Relaxed structures from a DFT study of Hf(NH3)Cl4 adsorbed on Hf/N-terminated HfN(100)

They can include metastable forms and reference structures, such as a clean host or a free molecule. Learned potentials proposed many of the starting structures, and made any amorphous part.

A slab (Cl4H3Hf41N41), relaxed in rev-vdW-DF2 with the first 40 atoms held:
89
Lattice="10.1277 0 0 0 10.1277 0 0 0 25" pbc="T T F"
N 0.01 0 6
Hf 5.074 0 6
N 3.048 1.013 6
Hf 8.112 1.013 6
Hf 1.023 2.026 6
N 6.087 2.026 6
Hf 4.061 3.038 6
N 9.125 3.038 6
N 2.035 4.051 6
Hf 7.099 4.051 6
Hf 0.01 5.064 6
N 5.074 5.064 6
Hf 3.048 6.077 6
N 8.112 6.077 6
N 1.023 7.089 6
Hf 6.087 7.089 6
N 4.061 8.102 6
Hf 9.125 8.102 6
Hf 2.035 9.115 6
N 7.099 9.115 6
Hf 0.01 0 8.265
N 5.074 0 8.265
Hf 3.048 1.013 8.265
N 8.112 1.013 8.265
N 1.023 2.026 8.265
Hf 6.087 2.026 8.265
N 4.061 3.038 8.265
Hf 9.125 3.038 8.265
Hf 2.035 4.051 8.265
N 7.099 4.051 8.265
N 0.01 5.064 8.265
Hf 5.074 5.064 8.265
N 3.048 6.077 8.265
Hf 8.112 6.077 8.265
Hf 1.023 7.089 8.265
N 6.087 7.089 8.265
Hf 4.061 8.102 8.265
N 9.125 8.102 8.265
N 2.035 9.115 8.265
Hf 7.099 9.115 8.265
Hf 5.103 0.007 10.517
Hf 0.994 2.018 10.517
Hf 4.072 3.031 10.511
Hf 7.106 4.022 10.517
Hf 0.003 5.053 10.511
Hf 3.048 6.077 10.529
Hf 6.094 7.101 10.511
Hf 9.118 8.131 10.516
Hf 2.024 9.122 10.511
N 0.011 0.002 10.571
N 3.048 1.013 10.568
N 6.085 2.024 10.571
N 9.123 3.04 10.571
N 2.034 4.042 10.56
N 5.083 5.062 10.56
N 8.112 6.077 10.568
N 1.013 7.091 10.56
N 4.063 8.112 10.56
N 7.101 9.114 10.571
Hf 8.112 1.013 10.67
Hf 3.048 1.013 12.696
Hf 2.04 4.064 12.696
Hf 5.061 5.069 12.696
Hf 8.112 6.077 12.696
Hf 1.036 7.085 12.696
Hf 4.056 8.089 12.696
N 1.054 2.036 12.79
Hf 6.067 2.037 12.837
N 4.035 3.047 12.789
Hf 9.136 3.058 12.837
N 7.089 4.082 12.79
N 0.019 5.09 12.789
N 6.078 7.063 12.79
N 9.135 8.071 12.79
N 2.062 9.106 12.789
Hf 7.088 9.095 12.837
Hf 0.03 10.116 12.837
N 5.043 10.117 12.79
N 8.112 1.012 12.872
N 3.048 6.077 12.863
Hf 8.112 1.015 15.076
Cl 5.872 2.13 15.433
Cl 9.23 3.253 15.433
Cl 6.996 8.903 15.434
Cl 0.222 10.024 15.433
N 8.111 1.044 17.471
H 9.06 0.943 17.843
H 7.727 1.923 17.829
H 7.546 0.279 17.851

A slab (Cl4H3Hf41N41), relaxed in rev-vdW-DF2 with the first 40 atoms held:
89
Lattice="10.1277 0 0 0 10.1277 0 0 0 25" pbc="T T F"
N 0.01 0 6
Hf 5.074 0 6
N 3.048 1.013 6
Hf 8.112 1.013 6
Hf 1.023 2.026 6
N 6.087 2.026 6
Hf 4.061 3.038 6
N 9.125 3.038 6
N 2.035 4.051 6
Hf 7.099 4.051 6
Hf 0.01 5.064 6
N 5.074 5.064 6
Hf 3.048 6.077 6
N 8.112 6.077 6
N 1.023 7.089 6
Hf 6.087 7.089 6
N 4.061 8.102 6
Hf 9.125 8.102 6
Hf 2.035 9.115 6
N 7.099 9.115 6
Hf 0.01 0 8.265
N 5.074 0 8.265
Hf 3.048 1.013 8.265
N 8.112 1.013 8.265
N 1.023 2.026 8.265
Hf 6.087 2.026 8.265
N 4.061 3.038 8.265
Hf 9.125 3.038 8.265
Hf 2.035 4.051 8.265
N 7.099 4.051 8.265
N 0.01 5.064 8.265
Hf 5.074 5.064 8.265
N 3.048 6.077 8.265
Hf 8.112 6.077 8.265
Hf 1.023 7.089 8.265
N 6.087 7.089 8.265
Hf 4.061 8.102 8.265
N 9.125 8.102 8.265
N 2.035 9.115 8.265
Hf 7.099 9.115 8.265
Hf 5.073 -0.001 10.523
Hf 8.122 1.028 10.512
Hf 1.017 2.056 10.518
Hf 4.049 3.045 10.513
Hf 7.13 4.061 10.518
Hf 3.02 6.071 10.522
Hf 6.1 7.083 10.511
Hf 9.132 8.076 10.523
Hf 2.031 9.109 10.527
N 0.01 0.003 10.561
N 3.042 1.016 10.565
N 6.088 2.035 10.563
N 9.126 3.035 10.56
N 2.038 4.054 10.557
N 5.075 5.064 10.563
N 8.111 6.075 10.557
N 1.018 7.088 10.556
N 4.063 8.094 10.556
N 7.107 9.118 10.559
Hf 0.007 5.058 10.676
Hf 0.004 0.013 12.692
Hf 3.059 1.011 12.705
Hf 6.084 2.018 12.698
Hf 5.072 5.066 12.696
Hf 4.078 8.114 12.692
Hf 7.094 9.12 12.697
N 5.079 0.004 12.849
N 8.103 0.992 12.791
N 1.035 2.002 12.795
N 4.089 3.028 12.786
Hf 9.116 3.025 12.828
Hf 2.063 4.037 12.821
N 7.07 4.045 12.794
N 3.078 6.096 12.803
Hf 8.085 6.094 12.82
Hf 1.03 7.102 12.776
N 6.062 7.102 12.785
N 9.122 8.138 12.805
N 0.009 5.066 12.931
N 2.037 9.124 12.855
H 1.595 8.225 14.892
Hf 0.022 5.084 15.151
N 1.149 7.401 15.342
Cl 9.055 2.885 15.415
Cl 2.303 4.046 15.38
Cl 7.944 6.281 15.381
H 0.385 7.767 15.926
H 1.841 7.018 16.001
Cl 0.238 5.513 17.561
